Relaxed structures: GaSb/In0.5Ga0.5As0.9375Sb0.0625 on GaSb(001)

Each layer is strained to the substrate's lattice, and an alloy is one quasirandom cell.

A superlattice of the two layers (As23Ga34In14Sb25), relaxed in r2SCAN:
96
Lattice="8.6394 0 0 0 8.6394 0 0 0 35.3553" pbc="T T T"
Ga 0.022 4.335 0.808
Ga 0.02 8.623 0.774
Ga 4.302 8.611 0.837
Ga 4.303 4.348 0.854
Sb 6.493 4.344 2.322
Sb 2.146 8.635 2.345
Sb 6.496 8.614 2.305
Sb 2.15 4.324 2.362
Ga 6.487 2.157 3.81
Ga 2.156 2.156 3.858
Ga 2.151 6.484 3.866
Ga 6.492 6.483 3.858
Sb 4.332 2.158 5.354
Sb 8.63 2.158 5.364
Sb 4.324 6.482 5.368
Sb 8.639 6.481 5.386
Ga 4.324 0.003 6.883
Ga 8.637 0.005 6.891
Ga 4.324 4.317 6.883
Ga 8.637 4.315 6.889
Sb 2.161 0.003 8.402
Sb 6.479 0.001 8.408
Sb 2.159 4.317 8.407
Sb 6.481 4.319 8.412
Ga 2.158 2.157 9.927
Ga 6.482 2.157 9.928
Ga 2.157 6.483 9.927
Ga 6.483 6.483 9.929
Sb 4.321 2.158 11.437
Sb 4.322 6.482 11.442
Sb 0 2.15 11.452
Sb 8.638 6.49 11.459
Ga 4.322 0.004 12.96
Ga 8.637 0.004 13.003
Ga 4.323 4.317 12.952
Ga 8.637 4.315 12.96
Sb 2.183 0.006 14.499
Sb 6.456 0.013 14.512
Sb 2.165 4.316 14.464
Sb 6.475 4.309 14.477
Ga 2.182 2.177 16.011
Ga 6.456 2.178 16.047
Ga 2.182 6.465 15.993
Ga 6.454 6.465 15.997
Sb 0.018 2.156 17.503
Sb 4.317 6.408 17.541
Sb 0 6.483 17.45
Sb 4.297 2.236 17.588
In 0.023 4.345 19.203
Ga 4.298 4.345 19.173
In 0.027 8.613 19.22
In 4.299 8.619 19.228
As 6.366 4.326 20.548
As 2.273 4.416 20.633
As 6.487 8.638 20.687
As 2.158 8.539 20.768
In 2.185 2.198 22.115
In 6.447 2.206 22.113
Ga 2.2 6.438 22.101
In 6.438 6.438 22.124
As 0.111 6.366 23.461
As 4.315 2.157 23.645
As 8.636 2.268 23.584
As 4.204 6.476 23.572
Ga 4.28 4.326 24.891
Ga 0.041 4.357 24.907
In 0.035 8.599 24.925
Ga 4.276 8.628 24.906
As 6.458 4.409 26.144
As 6.347 8.548 26.25
As 2.182 4.307 26.258
As 2.285 0.014 26.362
Ga 6.337 6.439 27.549
In 6.438 2.197 27.643
Ga 2.288 6.443 27.578
Ga 2.204 2.198 27.655
Sb 8.627 6.484 28.878
As 0.111 2.159 28.986
As 4.316 6.368 29.006
As 4.209 2.27 29.113
In 0.049 0.051 30.543
In 0.04 4.273 30.534
Ga 4.278 4.349 30.485
In 4.283 8.608 30.465
As 6.366 4.304 31.847
As 6.465 0.021 31.935
As 2.271 4.42 31.978
As 2.188 8.538 32.066
In 2.206 2.181 33.42
In 6.431 2.187 33.413
Ga 2.188 6.457 33.423
In 6.465 6.458 33.372
As 0.093 6.458 34.795
As 4.238 6.474 34.843
As 0 2.178 34.869
As 4.32 2.165 34.969
